Relaxed structures from a DFT study of interstitial Ni in B4C (Cm)

They can include metastable forms and reference structures, such as a clean host or a free molecule. Learned potentials proposed many of the starting structures, and made any amorphous part.

A periodic cell (B252C63Ni, charge +2, net moment 2 μB), relaxed in r2SCAN:
316
Lattice="1.4589 0 13.2618 -10.6971 -8.391 -4.4211 10.6971 -8.391 4.4211" pbc="T T T"
B -8.314 -9.193 -3.091
B -8.323 -7.447 -3.07
B -5.345 -9.753 -2.133
B -5.377 -7.012 -2.147
B -4.464 -11.188 -1.619
B -8.891 -8.357 -1.618
B -4.504 -5.592 -1.632
B -6.239 -11.188 -1.486
B -6.299 -5.587 -1.516
C -5.244 -8.386 -1.317
B -2.233 -5.599 -0.861
B -2.19 -11.188 -0.835
B -6.582 -8.365 -0.824
C -3.531 -11.188 -0.333
C -7.932 -8.387 -0.343
C -3.56 -5.594 -0.338
B -0.042 -16.745 -0.008
C -2.643 -13.983 -0.025
B -4.372 -8.389 0.004
C -2.643 -8.393 -0.025
B -0.041 -5.629 -0.008
C -2.652 -2.797 -0.031
B 0.863 -15.324 0.515
B 0.871 -12.619 0.523
B -3.499 -12.548 0.526
B -3.501 -9.827 0.527
B 0.872 -9.756 0.522
B -7.873 -9.743 0.528
B 0.862 -7.051 0.515
B -7.883 -7.022 0.526
B -3.505 -6.954 0.524
B -3.516 -4.234 0.521
B 0.801 -4.193 0.479
B 0.8 -1.4 0.48
B -2.004 -14.875 1.342
B -1.994 -13.082 1.345
B 2.38 -12.087 1.343
B -6.365 -10.284 1.347
B 2.381 -10.289 1.343
B -1.994 -9.294 1.346
B -2.003 -7.501 1.342
B -6.371 -6.495 1.342
B 2.383 -4.792 1.33
B -2.013 -3.698 1.337
B -2.012 -1.896 1.336
B -0.585 -15.851 1.433
B -0.574 -12.095 1.431
B -0.573 -10.28 1.431
B -4.945 -9.299 1.433
B -4.949 -7.482 1.433
B -0.585 -6.524 1.432
B 2.374 -6.537 1.353
B -0.607 -4.706 1.433
Ni 2.09 -2.796 1.375
B -0.607 -0.887 1.433
B 0.934 -15.332 2.278
B -3.43 -12.56 2.274
B 0.942 -12.604 2.272
B 5.321 -12.559 2.271
B -7.804 -9.762 2.275
B -3.432 -9.815 2.275
B 0.943 -9.77 2.271
B 5.32 -9.816 2.272
B -7.81 -7.014 2.273
B -3.432 -6.968 2.272
B 0.933 -7.043 2.279
B 5.321 -6.973 2.273
B -3.438 -4.22 2.273
B 0.873 -4.226 2.309
B 5.352 -4.232 2.288
B 0.874 -1.367 2.31
B -2.558 -13.983 2.792
B 1.82 -11.188 2.79
B -2.558 -8.393 2.792
B 6.193 -8.393 2.789
B 1.805 -5.627 2.804
B -2.562 -2.797 2.784
B 0.021 -11.187 2.901
B -4.354 -8.39 2.903
B 4.398 -8.396 2.905
B -0.008 -5.634 2.915
C 1.067 -13.973 3.103
C -3.302 -11.188 3.1
C 5.447 -11.188 3.098
C -7.679 -8.39 3.098
C 1.066 -8.402 3.103
C -3.305 -5.594 3.096
C 5.453 -5.599 3.104
C 1.097 -2.796 3.123
B -0.277 -2.798 3.547
B -0.274 -13.96 3.589
B -4.643 -11.188 3.576
B 4.103 -11.188 3.575
B -9.023 -8.38 3.571
B -0.274 -8.416 3.589
B 8.465 -8.385 3.56
B -4.649 -5.593 3.574
B 4.115 -5.62 3.597
C -1.615 -13.983 4.083
C -5.984 -11.188 4.081
C 2.765 -11.188 4.081
C -1.615 -8.392 4.083
C 7.137 -8.39 4.083
C -5.986 -5.594 4.08
C 2.765 -5.598 4.077
C -1.601 -2.797 4.073
B 1.943 -13.979 4.421
C 3.676 -13.982 4.394
B -2.432 -11.187 4.419
C -0.698 -11.188 4.393
B 6.312 -11.187 4.418
B -6.809 -8.39 4.417
C -5.077 -8.391 4.393
B 1.943 -8.396 4.421
C 3.676 -8.395 4.394
B -2.442 -5.595 4.42
C -0.71 -5.605 4.4
B 6.325 -5.594 4.425
B 1.96 -2.796 4.449
C 3.695 -2.797 4.404
B -1.56 -12.621 4.944
B 2.817 -12.546 4.944
B -5.935 -9.826 4.939
B -1.558 -9.754 4.943
B 2.815 -9.83 4.945
B 7.183 -9.751 4.941
B -5.937 -6.953 4.94
B -1.567 -7.036 4.947
B 2.816 -6.963 4.946
B 7.19 -7.03 4.946
B -1.56 -4.161 4.942
B 2.822 -4.24 4.949
B -0.05 -15.878 5.763
B 4.325 -13.085 5.762
B -0.047 -12.088 5.761
B -0.046 -10.288 5.76
B -4.422 -9.289 5.76
B 4.324 -9.291 5.763
B -4.428 -7.49 5.761
B 4.327 -7.49 5.763
B -0.051 -6.498 5.763
B -0.05 -4.696 5.762
B 4.331 -3.7 5.768
B -0.051 -0.898 5.762
B 1.37 -14.89 5.853
B 1.374 -13.073 5.852
B -3.001 -12.096 5.852
B 5.743 -12.096 5.854
B -3.001 -10.279 5.852
B 5.744 -10.278 5.854
B -7.382 -9.302 5.85
B 1.373 -9.302 5.852
B -7.381 -7.481 5.851
B 1.371 -7.485 5.852
B -3.007 -6.503 5.853
B 5.748 -6.502 5.854
B -3.006 -4.684 5.852
B 5.753 -4.684 5.855
B 1.373 -3.709 5.855
B 1.374 -1.884 5.856
B -1.482 -12.61 6.69
B 2.891 -12.561 6.692
B -5.86 -9.808 6.687
B -1.481 -9.765 6.689
B 2.89 -9.814 6.693
B 7.26 -9.763 6.693
B -5.862 -6.964 6.689
B -1.487 -7.017 6.693
B 2.889 -6.97 6.692
B 7.263 -7.016 6.694
B -1.486 -4.171 6.689
B 2.892 -4.222 6.696
B 3.764 -13.985 7.21
B -0.603 -11.188 7.206
B -4.987 -8.387 7.21
B 3.764 -8.391 7.21
B -0.612 -5.595 7.207
B 3.766 -2.797 7.212
B 1.968 -13.982 7.323
B -2.392 -11.187 7.316
B 6.339 -11.187 7.325
B -6.786 -8.383 7.316
B 1.968 -8.392 7.322
B 10.69 -8.349 7.337
B -2.409 -5.593 7.322
B 6.343 -5.593 7.324
B 1.969 -2.796 7.322
C -1.35 -13.983 7.515
C -5.695 -11.188 7.511
C 3.022 -11.188 7.517
C -1.349 -8.393 7.515
C 7.392 -8.39 7.518
C -5.731 -5.593 7.516
C 3.018 -5.594 7.518
C -1.358 -2.797 7.513
B 1.68 -11.188 7.994
B -2.693 -8.377 7.978
B 6.048 -8.392 7.995
B 1.674 -5.604 7.992
C 0.341 -11.188 8.499
C -4.031 -8.384 8.496
C 4.711 -8.39 8.501
C 0.335 -5.596 8.497
B -0.484 -13.984 8.836
C 1.248 -13.985 8.813
B -4.797 -11.187 8.81
C -3.094 -11.188 8.811
B 3.887 -11.187 8.839
C 5.62 -11.189 8.814
C -7.525 -8.371 8.804
B -0.483 -8.39 8.836
C 1.248 -8.391 8.813
B 8.255 -8.389 8.841
C 9.987 -8.382 8.821
B -4.864 -5.589 8.837
C -3.131 -5.593 8.815
B 3.888 -5.593 8.838
C 5.62 -5.595 8.814
B -0.492 -2.796 8.834
C 1.241 -2.797 8.807
B 0.385 -15.419 9.361
B -3.956 -12.64 9.352
B 4.76 -12.624 9.364
B 0.391 -12.548 9.359
B 0.389 -9.828 9.36
B 4.761 -9.752 9.363
B 9.136 -9.824 9.364
B -3.956 -9.736 9.352
B -3.989 -7.025 9.364
B 0.387 -6.956 9.36
B 4.758 -7.031 9.362
B 9.132 -6.949 9.367
B -3.99 -4.155 9.362
B 0.379 -4.237 9.355
B 4.764 -4.159 9.359
B 0.38 -1.357 9.354
B 1.895 -14.885 10.181
B 1.898 -13.084 10.18
B -2.461 -12.088 10.183
B 6.27 -12.088 10.182
B -2.461 -10.289 10.182
B 6.271 -10.289 10.181
B 1.898 -9.292 10.18
B 1.895 -7.491 10.181
B -2.48 -6.495 10.184
B 6.268 -6.496 10.183
B -2.483 -4.694 10.182
B 6.275 -4.696 10.18
B 1.889 -3.7 10.169
B 1.89 -1.894 10.168
B -1.059 -14.892 10.27
B -1.047 -13.079 10.271
B 3.317 -12.096 10.273
B -5.341 -10.274 10.278
B 3.318 -10.279 10.273
B -1.048 -9.296 10.271
B 7.691 -9.3 10.272
B -1.058 -7.483 10.27
B 7.691 -7.481 10.274
B -5.427 -6.489 10.274
B 3.315 -6.503 10.271
B 3.316 -4.682 10.271
B -1.063 -3.706 10.268
B -1.062 -1.886 10.268
B 0.456 -15.401 11.108
B 0.464 -12.56 11.109
B 4.834 -12.608 11.112
B 0.463 -9.815 11.11
B 4.836 -9.767 11.111
B 9.21 -9.813 11.111
B 0.457 -6.974 11.107
B 4.834 -7.02 11.111
B 9.211 -6.968 11.113
B 0.452 -4.224 11.103
B 4.838 -4.176 11.107
B 0.453 -1.368 11.102
B 1.335 -13.982 11.626
B 5.71 -11.188 11.629
B 1.335 -8.394 11.626
B 10.085 -8.39 11.628
B 5.709 -5.598 11.63
B 1.315 -2.797 11.592
B -0.462 -13.981 11.744
B 3.914 -11.187 11.744
B -0.462 -8.393 11.744
B 8.288 -8.39 11.743
B 3.911 -5.6 11.736
B -0.472 -2.796 11.739
C 0.6 -11.188 11.932
C 4.966 -8.391 11.937
C 0.575 -5.597 11.931
B 3.629 -2.797 12.296
B 3.621 -13.963 12.401
B 7.994 -11.188 12.408
B 3.621 -8.412 12.401
B 8.004 -5.608 12.399
C 2.284 -13.978 12.917
C 6.658 -11.188 12.92
C 2.284 -8.397 12.917
C 11.032 -8.388 12.918
C 6.665 -5.601 12.917
C 2.291 -2.796 12.883
C 3.192 -11.188 13.237
C 7.566 -8.393 13.236
C 3.172 -5.613 13.225
B 1.459 -11.187 13.259
B 5.833 -8.394 13.258
B 6.705 -9.83 13.783
B 6.709 -6.96 13.784
B 8.213 -9.291 14.603
B 8.217 -7.491 14.604
B 5.263 -13.07 14.693
B 5.262 -9.305 14.693
B 5.27 -7.495 14.695
B 5.356 -3.712 14.698
C 11.272 -8.388 16.352

A periodic cell (B252C63Ni), relaxed in r2SCAN:
316
Lattice="1.4589 0 13.2618 -10.6971 -8.391 -4.4211 10.6971 -8.391 4.4211" pbc="T T T"
B -8.284 -9.202 -3.086
B -8.322 -7.453 -3.073
B -5.343 -9.761 -2.137
B -5.375 -7.015 -2.147
B -4.462 -11.188 -1.625
B -8.896 -8.359 -1.624
B -4.5 -5.593 -1.631
B -6.245 -11.188 -1.506
B -6.296 -5.59 -1.518
C -5.238 -8.388 -1.315
B -6.588 -8.39 -0.856
B -2.222 -5.595 -0.851
B -2.195 -11.188 -0.839
C -3.53 -11.188 -0.328
C -7.928 -8.387 -0.346
C -3.557 -5.594 -0.337
B -0.021 -16.76 -0.006
C -2.643 -13.983 -0.023
B -4.373 -8.389 0.005
C -2.643 -8.394 -0.023
B -0.021 -5.615 -0.006
C -2.648 -2.798 -0.03
B 0.862 -15.33 0.521
B 0.873 -12.622 0.523
B -3.499 -12.549 0.529
B -3.501 -9.828 0.53
B 0.874 -9.755 0.522
B -7.873 -9.748 0.524
B -7.878 -7.028 0.523
B -3.504 -6.955 0.526
B 0.861 -7.046 0.521
B -3.51 -4.233 0.524
B 0.82 -4.181 0.501
B 0.819 -1.413 0.501
B -2 -14.879 1.344
B -1.994 -13.084 1.347
B 2.383 -12.088 1.343
B -6.365 -10.287 1.345
B 2.383 -10.289 1.343
B -1.994 -9.293 1.348
B -2 -7.497 1.344
B -6.369 -6.496 1.343
B 2.375 -6.532 1.348
B 2.413 -4.783 1.334
B -2.003 -3.7 1.342
B -2.002 -1.895 1.342
B -0.584 -15.855 1.432
B -0.571 -12.096 1.431
B -0.571 -10.279 1.432
B -4.945 -9.3 1.436
B -4.947 -7.483 1.436
B -0.584 -6.522 1.431
B -0.594 -4.707 1.438
Ni 2.123 -2.797 1.389
B -0.594 -0.887 1.438
B 0.932 -15.336 2.273
B -3.43 -12.562 2.277
B 0.945 -12.606 2.272
B 5.324 -12.56 2.272
B -7.802 -9.764 2.274
B -3.43 -9.814 2.278
B 0.946 -9.77 2.271
B 5.323 -9.815 2.273
B -7.806 -7.017 2.273
B -3.431 -6.969 2.274
B 0.931 -7.04 2.274
B 5.323 -6.97 2.273
B -3.436 -4.22 2.274
B 0.899 -4.223 2.298
B 5.354 -4.224 2.285
B 0.899 -1.372 2.299
B -2.557 -13.985 2.793
B 1.821 -11.188 2.789
B -2.557 -8.392 2.793
B 6.197 -8.393 2.79
B 1.801 -5.627 2.797
B -2.562 -2.797 2.788
B 0.023 -11.187 2.9
B -4.352 -8.391 2.907
B 4.401 -8.394 2.903
B 0.004 -5.625 2.913
C 1.071 -13.971 3.104
C -3.303 -11.188 3.103
C 5.45 -11.188 3.099
C -7.675 -8.391 3.1
C 1.071 -8.405 3.103
C -3.303 -5.595 3.099
C 5.459 -5.597 3.106
C 1.071 -2.798 3.142
B -0.271 -13.978 3.579
B -4.644 -11.188 3.583
B 4.107 -11.188 3.574
B -9.018 -8.391 3.577
B -0.271 -8.398 3.579
B 8.475 -8.39 3.57
B -4.646 -5.597 3.576
B 4.109 -5.595 3.565
B -0.281 -2.797 3.567
C -1.61 -13.985 4.083
C -5.984 -11.188 4.084
C 2.769 -11.188 4.081
C -1.61 -8.391 4.083
C 7.141 -8.391 4.084
C -5.984 -5.595 4.081
C 2.769 -5.598 4.075
C -1.615 -2.797 4.08
B 1.946 -13.982 4.42
C 3.679 -13.984 4.395
B -2.43 -11.187 4.422
C -0.695 -11.189 4.393
B 6.316 -11.188 4.421
B -6.807 -8.394 4.425
C -5.075 -8.394 4.398
B 1.946 -8.393 4.42
C 3.679 -8.393 4.395
B -2.436 -5.595 4.423
C -0.706 -5.604 4.4
B 6.324 -5.595 4.427
B 1.953 -2.796 4.445
C 3.692 -2.797 4.399
B -1.558 -12.623 4.944
B 2.82 -12.548 4.944
B -1.556 -9.753 4.943
B 2.819 -9.828 4.945
B 7.188 -9.752 4.944
B -5.933 -6.957 4.944
B -1.564 -7.033 4.948
B 2.821 -6.957 4.943
B 7.192 -7.03 4.947
B -1.56 -4.159 4.943
B 2.823 -4.237 4.945
B -5.936 -9.831 4.954
B -0.05 -15.88 5.764
B 4.328 -13.085 5.763
B -0.043 -12.089 5.759
B -0.043 -10.288 5.759
B -4.428 -9.294 5.771
B 4.327 -9.291 5.764
B -4.426 -7.493 5.765
B 4.329 -7.49 5.763
B -0.05 -6.497 5.765
B -0.049 -4.695 5.763
B 4.332 -3.699 5.766
B -0.049 -0.9 5.763
B 1.374 -14.893 5.851
B 1.377 -13.075 5.852
B -2.999 -12.096 5.856
B 5.745 -12.096 5.854
B -2.998 -10.279 5.857
B 5.746 -10.279 5.854
B -7.38 -9.304 5.858
B 1.377 -9.3 5.852
B -7.377 -7.484 5.853
B 1.375 -7.483 5.852
B -3.006 -6.505 5.855
B 5.75 -6.502 5.856
B -3.003 -4.687 5.854
B 5.753 -4.684 5.857
B 1.378 -3.708 5.858
B 1.378 -1.886 5.859
B -1.477 -12.61 6.69
B 2.893 -12.563 6.692
B -5.865 -9.824 6.707
B -1.476 -9.766 6.689
B 2.892 -9.813 6.694
B 7.262 -9.765 6.694
B -5.861 -6.969 6.692
B -1.485 -7.018 6.694
B 2.892 -6.967 6.692
B 7.265 -7.015 6.696
B -1.485 -4.173 6.691
B 2.894 -4.221 6.696
B 3.767 -13.986 7.21
B -0.598 -11.188 7.204
B -4.988 -8.393 7.212
B 3.767 -8.39 7.21
B -0.61 -5.596 7.209
B 3.769 -2.797 7.213
B 1.971 -13.985 7.322
B -2.385 -11.188 7.322
B 6.341 -11.187 7.324
B -6.787 -8.389 7.321
B 1.971 -8.39 7.322
B 10.701 -8.36 7.334
B -2.408 -5.595 7.324
B 6.345 -5.593 7.329
B 1.972 -2.797 7.325
C -1.348 -13.982 7.517
C -5.728 -11.188 7.534
C 3.024 -11.188 7.518
C -1.348 -8.394 7.517
C 7.394 -8.39 7.52
C -5.732 -5.594 7.519
C 3.022 -5.594 7.521
C -1.358 -2.797 7.511
B 1.683 -11.188 7.995
B -2.692 -8.383 7.984
B 6.051 -8.388 7.997
B 1.68 -5.594 7.999
C 0.345 -11.188 8.499
C -4.027 -8.384 8.496
C 4.713 -8.39 8.502
C 0.338 -5.595 8.498
B -0.482 -13.984 8.839
C 1.25 -13.986 8.814
B -4.791 -11.188 8.812
C -3.083 -11.189 8.814
B 3.891 -11.187 8.841
C 5.622 -11.189 8.816
C -7.524 -8.368 8.808
B -0.482 -8.391 8.839
C 1.25 -8.391 8.814
B 8.261 -8.388 8.844
C 9.991 -8.382 8.82
B -4.862 -5.591 8.839
C -3.13 -5.593 8.816
B 3.89 -5.59 8.846
C 5.622 -5.592 8.819
B -0.492 -2.796 8.834
C 1.243 -2.798 8.81
B 0.388 -15.421 9.362
B -3.959 -12.63 9.356
B 4.762 -12.625 9.365
B 0.393 -12.549 9.361
B 0.392 -9.827 9.362
B 4.764 -9.751 9.364
B 9.135 -9.826 9.365
B -3.958 -9.746 9.355
B -3.99 -7.029 9.365
B 0.389 -6.955 9.361
B 4.762 -7.028 9.366
B 9.134 -6.952 9.369
B -3.988 -4.156 9.364
B 0.382 -4.233 9.358
B 4.762 -4.154 9.374
B 0.383 -1.361 9.357
B 1.899 -14.887 10.182
B 1.901 -13.086 10.181
B -2.454 -12.09 10.186
B 6.273 -12.089 10.184
B -2.454 -10.286 10.185
B 6.273 -10.287 10.184
B 1.9 -9.29 10.181
B 1.899 -7.489 10.182
B -2.479 -6.494 10.184
B 6.27 -6.492 10.186
B -2.481 -4.693 10.181
B 6.27 -4.691 10.192
B 1.892 -3.696 10.179
B 1.893 -1.898 10.178
B -1.056 -14.892 10.27
B -1.045 -13.077 10.273
B 3.32 -12.097 10.273
B 3.321 -10.279 10.273
B -5.357 -10.226 10.274
B -1.046 -9.299 10.273
B 7.693 -9.297 10.275
B -1.055 -7.484 10.271
B 7.692 -7.479 10.277
B -5.433 -6.49 10.274
B 3.32 -6.501 10.273
B 3.317 -4.68 10.28
B -1.065 -3.706 10.264
B -1.064 -1.887 10.265
B 0.459 -15.405 11.11
B 0.467 -12.563 11.11
B 4.836 -12.61 11.114
B 0.466 -9.813 11.111
B 4.837 -9.765 11.113
B 9.21 -9.811 11.113
B 0.46 -6.97 11.109
B 4.835 -7.015 11.114
B 9.212 -6.967 11.114
B 0.449 -4.22 11.103
B 4.833 -4.16 11.127
B 0.45 -1.374 11.102
B 1.338 -13.984 11.627
B 5.712 -11.188 11.63
B 1.337 -8.392 11.627
B 10.087 -8.39 11.63
B 5.709 -5.593 11.633
B 1.313 -2.797 11.604
B -0.459 -13.983 11.744
B 3.915 -11.187 11.744
B -0.459 -8.391 11.744
B 8.289 -8.388 11.745
B 3.909 -5.595 11.742
B -0.473 -2.796 11.731
C 0.6 -11.188 11.933
C 4.965 -8.392 11.94
C 0.578 -5.597 11.933
B 3.621 -13.983 12.412
B 7.998 -11.188 12.413
B 3.621 -8.393 12.412
B 8.005 -5.602 12.406
B 3.674 -2.797 12.633
C 2.282 -13.977 12.918
C 6.661 -11.188 12.921
C 2.282 -8.399 12.918
C 11.036 -8.39 12.918
C 6.669 -5.602 12.917
C 2.233 -2.797 12.874
C 3.194 -11.189 13.237
C 7.567 -8.393 13.238
C 3.172 -5.618 13.229
B 1.46 -11.188 13.26
B 5.835 -8.393 13.261
B 6.707 -9.829 13.786
B 6.708 -6.957 13.786
B 8.215 -9.293 14.603
B 8.218 -7.491 14.605
B 5.267 -13.071 14.694
B 5.266 -9.305 14.693
B 5.264 -7.495 14.696
B 5.339 -3.759 14.694
C 11.275 -8.388 16.354

A periodic cell (B252C63Ni, charge -2), relaxed in r2SCAN:
316
Lattice="1.4589 0 13.2618 -10.6971 -8.391 -4.4211 10.6971 -8.391 4.4211" pbc="T T T"
B -8.321 -7.514 -3.055
B -8.335 -9.325 -3.04
B -5.373 -9.771 -2.145
B -5.372 -7.019 -2.141
B -4.496 -11.194 -1.63
B -8.892 -8.421 -1.61
B -4.493 -5.596 -1.622
B -6.293 -11.196 -1.515
B -6.296 -5.599 -1.507
C -5.247 -8.397 -1.32
B -2.206 -11.186 -0.837
B -6.589 -8.394 -0.84
B -2.194 -5.591 -0.837
C -3.548 -11.196 -0.341
C -7.925 -8.388 -0.33
C -3.538 -5.595 -0.333
C -2.642 -13.989 -0.021
B 0.002 -11.195 0.011
B -4.371 -8.401 -0.003
C -2.637 -8.406 -0.028
C -2.651 -2.783 -0.035
B 0.001 -0.013 0.024
B 0.945 -7.054 0.444
B 0.87 -15.359 0.547
B -3.501 -12.553 0.525
B 0.873 -12.632 0.538
B -7.873 -9.752 0.528
B -3.5 -9.836 0.523
B 0.868 -9.759 0.538
B -7.876 -7.031 0.534
B -3.484 -6.968 0.526
B -3.511 -4.224 0.521
B 0.911 -4.159 0.512
B 0.863 -1.457 0.559
B -1.992 -14.891 1.349
B -1.993 -13.091 1.345
B -6.363 -10.287 1.343
B -1.99 -9.312 1.347
B -1.962 -7.522 1.339
B -0.49 -6.561 1.335
B 2.441 -6.501 1.279
B -0.525 -4.704 1.333
B 2.422 -4.697 1.31
B -1.983 -3.681 1.306
B -2.003 -1.887 1.35
B -0.571 -12.103 1.44
B 2.378 -12.086 1.358
B -0.573 -10.289 1.442
B 2.366 -10.278 1.364
B -4.943 -9.308 1.426
B -4.941 -7.495 1.426
B -6.363 -6.495 1.352
B -0.573 -15.888 1.451
B -0.578 -0.923 1.456
B 1.059 -7.089 2.163
B 0.941 -15.379 2.293
B -3.43 -12.567 2.272
B 0.942 -12.611 2.285
B 5.318 -12.566 2.283
B -7.79 -9.754 2.279
B -3.43 -9.824 2.272
B 5.32 -9.811 2.274
B 0.909 -9.743 2.312
B -7.8 -7.012 2.283
B -3.426 -7.004 2.266
B 5.329 -6.968 2.27
B -3.462 -4.206 2.262
B 1.004 -4.187 2.265
B 5.33 -4.224 2.272
B 0.897 -1.489 2.341
B 1.882 -5.62 2.732
B -2.555 -13.988 2.79
B 1.807 -11.181 2.799
B -2.541 -8.421 2.811
B 6.197 -8.389 2.792
B 0.158 -5.744 2.809
B -2.565 -2.765 2.813
B 0.013 -11.185 2.916
B -4.35 -8.401 2.899
B 4.397 -8.386 2.899
C 1.077 -13.993 3.109
C -3.298 -11.201 3.1
C 5.437 -11.185 3.099
C -7.666 -8.383 3.109
C 0.987 -8.373 3.095
C -3.351 -5.633 3.076
C 5.454 -5.596 3.098
Ni -1.493 -4.73 3.096
C 0.986 -2.865 3.168
B -0.268 -13.987 3.578
B -4.637 -11.182 3.577
B 4.095 -11.183 3.582
B -9.014 -8.393 3.573
B 8.488 -8.396 3.589
B -4.659 -5.596 3.599
B 4.113 -5.594 3.589
B -0.357 -7.894 3.692
B -0.334 -3.26 3.867
C -1.607 -13.984 4.081
C -5.972 -11.18 4.087
C 2.76 -11.186 4.09
C -1.676 -8.497 4.127
C 7.145 -8.388 4.082
C -0.48 -6.353 4.128
C -5.996 -5.591 4.107
C 2.773 -5.596 4.08
C -1.683 -2.681 4.138
B 1.947 -13.987 4.429
C 3.68 -13.986 4.405
B -2.441 -11.217 4.436
C -0.703 -11.204 4.408
B 6.311 -11.18 4.416
B -6.803 -8.389 4.434
C -5.07 -8.39 4.407
B 1.893 -8.378 4.395
C 3.66 -8.389 4.386
B 6.321 -5.597 4.421
B 1.935 -2.798 4.421
C 3.675 -2.794 4.398
B -2.499 -5.64 4.485
B -1.57 -9.8 4.933
B 2.798 -9.812 4.937
B 7.187 -9.748 4.944
B 2.806 -6.963 4.937
B 7.194 -7.031 4.947
B -1.559 -12.636 4.954
B 2.814 -12.547 4.952
B -5.931 -9.824 4.956
B -1.684 -7.138 4.952
B -5.935 -6.956 4.965
B 2.802 -4.227 4.95
B -1.592 -4.014 5.026
B -0.015 -6.412 5.7
B -0.05 -15.866 5.776
B 4.323 -13.083 5.769
B -0.05 -12.095 5.773
B 5.732 -12.085 5.841
B -0.056 -10.296 5.764
B 5.736 -10.273 5.844
B -4.422 -9.294 5.777
B 1.359 -9.294 5.849
B 4.315 -9.287 5.757
B -4.43 -7.489 5.797
B 4.321 -7.492 5.758
B -0.084 -4.508 5.806
B 4.326 -3.697 5.764
B -0.048 -0.881 5.775
B 1.378 -14.89 5.864
B 1.374 -13.079 5.862
B -3.002 -12.114 5.868
B -3.005 -10.302 5.867
B -7.376 -9.301 5.865
B -7.378 -7.488 5.87
B 1.365 -7.474 5.876
B -3.025 -6.493 5.909
B 5.748 -6.505 5.852
B -3.015 -4.658 5.883
B 5.75 -4.687 5.853
B 1.383 -3.656 5.906
B 1.389 -1.863 5.865
B -1.484 -12.615 6.705
B 2.891 -12.56 6.7
B -5.86 -9.816 6.704
B -1.487 -9.775 6.691
B 2.884 -9.809 6.687
B 7.251 -9.757 6.694
B -5.869 -6.973 6.713
B -1.476 -7.008 6.68
B 2.891 -6.967 6.688
B 7.264 -7.018 6.695
B 2.898 -4.208 6.7
B -1.521 -4.118 6.748
B 3.77 -13.981 7.222
B -0.612 -11.192 7.214
B -4.99 -8.396 7.229
B 3.763 -8.39 7.205
B -0.596 -5.548 7.159
B 3.781 -2.789 7.214
B 1.973 -13.983 7.333
B -2.404 -11.192 7.331
B 6.328 -11.186 7.317
B -6.787 -8.402 7.345
B 1.968 -8.392 7.319
B 10.71 -8.414 7.349
B -2.408 -5.577 7.338
B 6.347 -5.595 7.32
B 1.992 -2.775 7.34
C -1.341 -13.979 7.538
C -5.725 -11.194 7.523
C 3.019 -11.184 7.521
C -1.347 -8.393 7.514
C 7.393 -8.384 7.528
C -5.737 -5.592 7.533
C 3.023 -5.59 7.516
C -1.367 -2.73 7.564
B 1.674 -11.182 7.988
B -2.692 -8.368 7.971
B 6.05 -8.393 7.997
B 1.668 -5.591 7.959
C 0.34 -11.195 8.505
C -4.026 -8.39 8.507
C 4.711 -8.394 8.498
C 0.337 -5.59 8.482
C 1.256 -13.986 8.83
B -4.852 -11.187 8.843
C -3.121 -11.187 8.82
B 3.885 -11.184 8.847
C 5.618 -11.184 8.821
C -7.509 -8.405 8.842
B -0.488 -8.396 8.833
C 1.247 -8.395 8.808
C 9.996 -8.372 8.837
C -3.125 -5.592 8.827
B 3.889 -5.593 8.835
C 5.624 -5.592 8.809
C 1.256 -2.784 8.825
B -0.476 -13.986 8.854
B 8.256 -8.363 8.861
B -4.863 -5.598 8.853
B -0.48 -2.777 8.852
B 0.386 -6.954 9.346
B 0.397 -15.421 9.377
B -3.975 -12.625 9.361
B 4.754 -12.618 9.379
B 0.394 -12.55 9.375
B 0.386 -9.83 9.36
B 4.761 -9.75 9.37
B 9.129 -9.769 9.378
B -3.985 -9.748 9.369
B -3.987 -7.031 9.373
B 4.766 -7.03 9.358
B 9.139 -6.94 9.375
B -3.997 -4.162 9.377
B 0.391 -4.229 9.352
B 4.769 -4.155 9.359
B 0.395 -1.351 9.378
B 1.902 -14.887 10.2
B 1.9 -13.085 10.199
B -2.472 -12.09 10.188
B 6.261 -12.081 10.196
B -2.476 -10.289 10.187
B 6.272 -10.278 10.195
B 1.893 -9.293 10.174
B 1.896 -7.494 10.172
B -2.478 -6.494 10.19
B 6.273 -6.487 10.181
B -2.482 -4.691 10.192
B 6.274 -4.697 10.182
B 1.9 -3.692 10.184
B 1.899 -1.893 10.197
B -1.048 -14.896 10.283
B -1.05 -13.078 10.283
B 3.315 -12.09 10.284
B -5.432 -10.288 10.281
B 3.315 -10.276 10.277
B -1.054 -9.303 10.269
B 7.691 -9.267 10.297
B -1.055 -7.485 10.264
B 7.695 -7.458 10.289
B -5.435 -6.515 10.285
B 3.323 -6.504 10.264
B 3.325 -4.681 10.264
B -1.053 -3.702 10.27
B -1.05 -1.882 10.285
B 0.466 -15.41 11.128
B 0.464 -12.564 11.125
B 4.828 -12.607 11.124
B 0.461 -9.818 11.109
B 4.835 -9.764 11.119
B 9.211 -9.779 11.127
B 0.46 -6.973 11.095
B 4.842 -7.015 11.105
B 9.213 -6.951 11.126
B 0.461 -4.22 11.103
B 4.843 -4.169 11.105
B 0.465 -1.373 11.127
B 1.34 -13.988 11.646
B 5.704 -11.187 11.642
B 1.337 -8.399 11.615
B 10.088 -8.372 11.642
B 5.716 -5.592 11.624
B 1.338 -2.8 11.637
B -0.46 -8.395 11.737
B 3.929 -5.587 11.72
B -0.461 -2.796 11.743
B -0.458 -13.988 11.753
B 3.908 -11.185 11.756
B 8.294 -8.372 11.756
C 0.594 -11.188 11.944
C 4.987 -8.384 11.936
C 0.596 -5.601 11.911
B 3.621 -13.991 12.438
B 7.99 -11.2 12.43
B 3.64 -8.421 12.393
B 8.007 -5.59 12.409
B 3.63 -2.792 12.424
C 2.283 -13.997 12.94
C 6.647 -11.196 12.933
C 2.301 -8.433 12.88
C 11.044 -8.383 12.931
C 6.668 -5.595 12.915
C 2.291 -2.792 12.92
C 7.582 -8.393 13.243
B 1.492 -5.617 13.211
C 3.229 -5.594 13.193
C 3.191 -11.195 13.251
B 5.854 -8.395 13.257
B 6.71 -9.835 13.791
B 6.728 -6.958 13.78
B 8.222 -9.293 14.612
B 8.227 -7.493 14.612
B 5.259 -13.083 14.708
B 5.264 -9.297 14.693
B 5.294 -7.484 14.674
B 5.284 -3.71 14.686
C 11.291 -8.393 16.378
